Relaxed structures from a DFT study of aniline adsorbed on bare α-Al2O3(0001)

They can include metastable forms and reference structures, such as a clean host or a free molecule. Learned potentials proposed many of the starting structures, and made any amorphous part.

A slab (Al56C6H7NO84), relaxed in r2SCAN+rVV10 with the first 35 atoms held:
154
Lattice="12.5758 0 0 -6.2879 10.891 0 0 0 28" pbc="T T F"
Al 0.001 0 5
Al 8.085 1.556 5
Al 3.594 3.112 5
Al -0.897 4.668 5
Al 7.187 6.224 5
Al 2.696 7.78 5
Al -1.796 9.335 5
O 11.002 0.59 5.137
O 1.299 1.069 5.137
O 3.871 1.453 5.137
O 6.511 2.146 5.137
O 9.383 2.625 5.137
O -0.621 3.009 5.137
O 2.019 3.702 5.137
O 4.892 4.181 5.137
O 7.464 4.565 5.137
O -2.472 5.258 5.137
O 0.401 5.737 5.137
O 2.972 6.121 5.137
O 5.612 6.814 5.137
O -4.091 7.293 5.137
O -1.519 7.677 5.137
O 1.121 8.369 5.137
O 3.994 8.848 5.137
O 6.565 9.233 5.137
O -3.37 9.925 5.137
O -0.498 10.404 5.137
O 2.074 10.789 5.137
Al 5.391 1.038 6.002
Al 0.899 2.594 6.002
Al 8.984 4.149 6.002
Al 4.492 5.705 6.002
Al 0.001 7.261 6.002
Al -4.49 8.817 6.002
Al 3.594 10.373 6.002
Al 2.695 0.521 6.285
Al 10.781 2.076 6.283
Al 6.29 3.632 6.285
Al 1.797 5.184 6.283
Al -2.696 6.74 6.284
Al 5.392 8.297 6.284
Al 0.899 9.855 6.283
O 4.277 0.063 7.286
O 6.794 0.562 7.287
O 9.592 0.926 7.277
O -0.216 1.614 7.279
O 2.302 2.116 7.282
O 5.1 2.492 7.288
O 7.864 3.174 7.28
O 10.379 3.671 7.268
O 0.612 4.051 7.277
O 3.382 4.734 7.28
O 5.89 5.231 7.28
O 8.693 5.605 7.279
O -1.108 6.289 7.274
O 1.405 6.788 7.283
O 4.205 7.161 7.286
O 6.974 7.838 7.285
O -3.083 8.339 7.29
O -0.287 8.716 7.286
O 2.478 9.392 7.287
O 4.998 9.892 7.284
O -4.775 10.262 7.279
Al 0.01 0 8.176
Al 8.091 1.562 8.178
Al 3.587 3.119 8.182
Al -0.908 4.662 8.163
Al 7.186 6.216 8.181
Al 2.698 7.774 8.186
Al -1.794 9.341 8.186
Al 5.388 1.046 8.581
Al 0.899 2.595 8.605
Al 8.982 4.15 8.605
Al 4.496 5.704 8.578
Al -0.001 7.258 8.558
Al -4.487 8.81 8.578
Al 3.594 10.372 8.565
O -0.624 3.227 9.439
O -2.288 5.157 9.445
O 8.385 0.093 9.492
O 11.164 0.466 9.483
O 1.113 0.958 9.46
O 3.883 1.66 9.493
O 6.68 2.033 9.492
O 9.193 2.513 9.452
O 2.208 3.596 9.461
O 4.709 4.101 9.498
O 7.463 4.779 9.467
O 0.221 5.665 9.485
O 2.993 6.326 9.487
O 5.78 6.696 9.489
O 8.304 7.199 9.491
O -1.488 7.876 9.499
O 1.276 8.242 9.498
O 3.806 8.767 9.493
O 6.59 9.43 9.489
O -3.203 9.804 9.495
O -0.687 10.325 9.486
Al 2.677 0.54 10.491
Al 10.786 2.094 10.459
Al 6.303 3.637 10.49
Al 1.79 5.163 10.482
Al -2.699 6.711 10.485
Al 5.402 8.293 10.487
Al 0.896 9.865 10.49
Al -0.904 4.65 10.732
Al 0.007 0.023 10.758
Al 8.099 1.585 10.763
Al 3.574 3.108 10.769
Al 7.204 6.201 10.769
Al 2.696 7.769 10.776
Al -1.807 9.341 10.774
Al -0.002 7.264 11.532
O 6.976 0.464 11.627
O 9.614 1.147 11.62
O -0.391 1.546 11.594
O 2.439 2.018 11.628
O 5.109 2.704 11.63
O 7.708 3.101 11.63
O -2.038 3.562 11.567
O 0.615 4.231 11.586
O 3.185 4.63 11.645
O 6.075 5.111 11.642
O 8.715 5.773 11.629
O -1.297 6.177 11.613
O 1.575 6.657 11.624
O 4.221 7.364 11.627
O 6.792 7.732 11.627
O -2.916 8.215 11.629
O -0.28 8.932 11.62
O 2.291 9.3 11.62
O 5.181 9.787 11.619
Al 3.596 10.37 11.589
O -4.772 10.483 11.641
O -2.206 10.868 11.631
Al 5.391 1.041 11.69
Al 4.494 5.699 11.677
Al -4.493 8.816 11.671
Al 0.88 2.602 12.032
Al 9.006 4.139 12.028
N 0.625 2.739 14.044
H -0.188 5.26 14.223
H 11.061 1.189 14.28
C -0.726 3.184 14.297
C -0.996 4.546 14.323
H -2.532 6.037 14.326
H 8.711 1.946 14.397
C 10.828 2.244 14.356
C 9.513 2.673 14.407
H 1.308 3.408 14.391
C 9.217 4.044 14.389
C -2.313 4.978 14.371
H 0.808 1.834 14.469
H 8.187 4.38 14.478

A slab (Al56C6H7NO84), relaxed in r2SCAN+rVV10 with the first 35 atoms held:
154
Lattice="12.5758 0 0 -6.2879 10.891 0 0 0 28" pbc="T T F"
Al 0.001 0 5
Al 8.085 1.556 5
Al 3.594 3.112 5
Al -0.897 4.668 5
Al 7.187 6.224 5
Al 2.696 7.78 5
Al -1.796 9.335 5
O 11.002 0.59 5.137
O 1.299 1.069 5.137
O 3.871 1.453 5.137
O 6.511 2.146 5.137
O 9.383 2.625 5.137
O -0.621 3.009 5.137
O 2.019 3.702 5.137
O 4.892 4.181 5.137
O 7.464 4.565 5.137
O -2.472 5.258 5.137
O 0.401 5.737 5.137
O 2.972 6.121 5.137
O 5.612 6.814 5.137
O -4.091 7.293 5.137
O -1.519 7.677 5.137
O 1.121 8.369 5.137
O 3.994 8.848 5.137
O 6.565 9.233 5.137
O -3.37 9.925 5.137
O -0.498 10.404 5.137
O 2.074 10.789 5.137
Al 5.391 1.038 6.002
Al 0.899 2.594 6.002
Al 8.984 4.149 6.002
Al 4.492 5.705 6.002
Al 0.001 7.261 6.002
Al -4.49 8.817 6.002
Al 3.594 10.373 6.002
Al 2.692 0.52 6.284
Al 10.783 2.075 6.285
Al 6.29 3.632 6.283
Al 1.796 5.186 6.285
Al -2.694 6.741 6.285
Al 5.391 8.299 6.284
Al 0.9 9.852 6.284
O 4.28 0.059 7.285
O 6.792 0.564 7.286
O 9.595 0.934 7.28
O -0.213 1.618 7.277
O 2.309 2.114 7.282
O 5.1 2.491 7.284
O 7.863 3.167 7.291
O 10.378 3.674 7.277
O 0.613 4.047 7.277
O 3.383 4.736 7.275
O 5.895 5.229 7.281
O 8.693 5.599 7.282
O -1.113 6.287 7.283
O 1.403 6.788 7.283
O 4.204 7.159 7.284
O 6.97 7.838 7.284
O -3.09 8.337 7.282
O -0.289 8.721 7.291
O 2.48 9.398 7.28
O 4.998 9.896 7.282
O -4.777 10.262 7.275
Al 0.008 0.003 8.175
Al 8.095 1.55 8.185
Al 3.588 3.126 8.177
Al -0.897 4.662 8.176
Al 7.187 6.221 8.18
Al 2.696 7.784 8.179
Al -1.807 9.329 8.187
Al 5.387 1.039 8.544
Al 0.899 2.592 8.612
Al 8.983 4.148 8.584
Al 4.491 5.709 8.576
Al 0.002 7.26 8.586
Al -4.495 8.815 8.583
Al 3.602 10.374 8.582
O 2.216 3.595 9.45
O 8.384 0.105 9.476
O 11.177 0.478 9.476
O 1.116 0.951 9.45
O 3.909 1.645 9.5
O 6.651 2.015 9.512
O 9.191 2.531 9.485
O -0.627 3.226 9.451
O 4.708 4.101 9.482
O 7.474 4.769 9.483
O -2.306 5.144 9.482
O 0.216 5.646 9.477
O 2.99 6.324 9.489
O 5.78 6.697 9.487
O 8.299 7.198 9.481
O -1.506 7.892 9.482
O 1.296 8.258 9.481
O 3.81 8.758 9.478
O 6.58 9.434 9.484
O -3.203 9.805 9.483
O -0.685 10.347 9.514
Al 2.669 0.527 10.484
Al 10.808 2.08 10.479
Al 6.28 3.64 10.493
Al 1.786 5.164 10.483
Al -2.69 6.736 10.479
Al 5.393 8.309 10.479
Al 0.914 9.85 10.492
Al 0.007 0.026 10.757
Al 8.105 1.554 10.776
Al 3.563 3.113 10.762
Al -0.881 4.649 10.758
Al 7.19 6.226 10.763
Al 2.694 7.775 10.76
Al -1.807 9.334 10.78
Al 5.4 1.035 11.419
O 6.978 0.441 11.61
O 9.623 1.143 11.634
O -0.377 1.55 11.598
O 2.423 2.011 11.58
O 5.098 2.698 11.617
O 7.686 3.082 11.624
O -2.014 3.558 11.629
O 0.633 4.222 11.595
O 3.192 4.635 11.635
O 6.069 5.119 11.631
O 8.707 5.811 11.627
O -1.295 6.181 11.622
O 1.577 6.664 11.626
O 4.217 7.376 11.623
O 6.783 7.747 11.625
O -2.92 8.22 11.632
O -0.276 8.91 11.622
O 2.304 9.298 11.629
O 5.179 9.794 11.624
O -4.775 10.479 11.644
O -2.208 10.872 11.62
Al 8.987 4.151 11.73
Al 4.49 5.714 11.672
Al -4.496 8.817 11.738
Al 3.601 10.371 11.749
Al 0.002 7.251 11.756
Al 0.888 2.601 12.09
H 3.428 1.61 13.714
H 4.223 3.035 14.035
H 1.102 1.243 14.1
H -1.106 2.34 14.35
C 1.044 2.32 14.259
N 3.455 2.434 14.303
C -0.208 2.925 14.506
C 2.249 3.046 14.459
C 2.142 4.4 14.821
C -0.282 4.254 14.864
H 3.046 4.985 14.949
H -1.24 4.736 15.005
C 0.906 4.979 15.016
H 0.86 6.027 15.289
